Relaxed crystal structures

Ti4ZnC3 (P63/mmc), relaxed in r2SCAN:
{"group": "P6_3/mmc", "cell": {"a": 3.069, "c": 23.472}, "sites": [["Zn", "2c", "1/3", "2/3", 0.25], ["Ti", "4e", 0, 0, 0.1539], ["Ti", "4f", "1/3", "2/3", 0.0513], ["C", "2a", 0, 0, 0], ["C", "4f", "1/3", "2/3", 0.6088]]}

Ti4NbIn3 (P4/mmm), relaxed in r2SCAN:
{"group": "P4/mmm", "cell": {"a": 6.409, "c": 3.606}, "sites": [["Ti", "4k", 0.238, 0.238, 0.5], ["Nb", "1a", 0, 0, 0], ["In", "1c", 0.5, 0.5, 0], ["In", "2f", 0, 0.5, 0]]}
